Relaxed crystal structures

NbMo6 (R-3m), relaxed in r2SCAN:
{"group": "R-3m", "cell": {"a": 4.483, "c": 19.225}, "sites": [["Nb", "3a", 0, 0, 0], ["Mo", "6c", 0, 0, 0.1441], ["Mo", "6c", 0, 0, 0.2845], ["Mo", "6c", 0, 0, 0.4286]]}

NbMo7 (Fm-3m), relaxed in r2SCAN:
{"group": "Fm-3m", "cell": {"a": 8.025}, "sites": [["Nb", "4a", 0, 0, 0], ["Mo", "4b", 0.5, 0.5, 0.5], ["Mo", "24d", 0, 0.25, 0.25]]}

NbMo4 (C2/m), relaxed in r2SCAN:
{"group": "C2/m", "cell": {"a": 13.07, "b": 4.491, "c": 2.76, "beta": 97.99}, "sites": [["Nb", "2a", 0, 0, 0], ["Mo", "4i", 0.2012, 0, 0.7964], ["Mo", "4i", 0.3978, 0, 0.5977]]}

NbMo4 (R-3m), relaxed in r2SCAN:
{"group": "R-3m", "cell": {"a": 4.492, "c": 13.769}, "sites": [["Nb", "3a", 0, 0, 0], ["Mo", "6c", 0, 0, 0.2016], ["Mo", "6c", 0, 0, 0.4012]]}
